Relaxed crystal structures

AgCuCdSiTe4 (I-4), relaxed in HSE06:
{"group": "I-4", "cell": {"a": 6.259, "c": 12.205}, "sites": [["Ag", "2a", 0, 0, 0], ["Cu", "2b", 0, 0, 0.5], ["Cd", "2c", 0, 0.5, 0.25], ["Si", "2d", 0, 0.5, 0.75], ["Te", "8g", 0.2147, 0.2608, 0.6235]]}

Cu2CdSiSeS3 (Cm), relaxed in HSE06:
{"group": "Cm", "cell": {"a": 7.852, "b": 7.818, "c": 6.534, "beta": 126.28}, "sites": [["Cu", "4b", 0, 0.2363, 0], ["Cd", "2a", 0.4919, 0, 0.4815], ["Si", "2a", 0.9821, 0, 0.4816], ["Se", "2a", 0.342, 0, 0.7505], ["S", "2a", 0.893, 0, 0.7347], ["S", "4b", 0.3629, 0.2826, 0.2327]]}

CsCuCdS2 (Cmme), relaxed in HSE06:
{"group": "Cmme", "cell": {"a": 6.66, "b": 14.347, "c": 5.872}, "sites": [["Cs", "4g", 0, 0.25, 0.2389], ["Cu", "4c", 0, 0, 0], ["Cd", "4b", 0.25, 0, 0.5], ["S", "8m", 0, 0.1016, 0.7285]]}

CsCuCdS2 (I-4m2), relaxed in HSE06:
{"group": "I-4m2", "cell": {"a": 4.187, "c": 14.446}, "sites": [["Cs", "2a", 0, 0, 0], ["Cu", "2c", 0, 0.5, 0.25], ["Cd", "2d", 0, 0.5, 0.75], ["S", "4e", 0, 0, 0.3498]]}
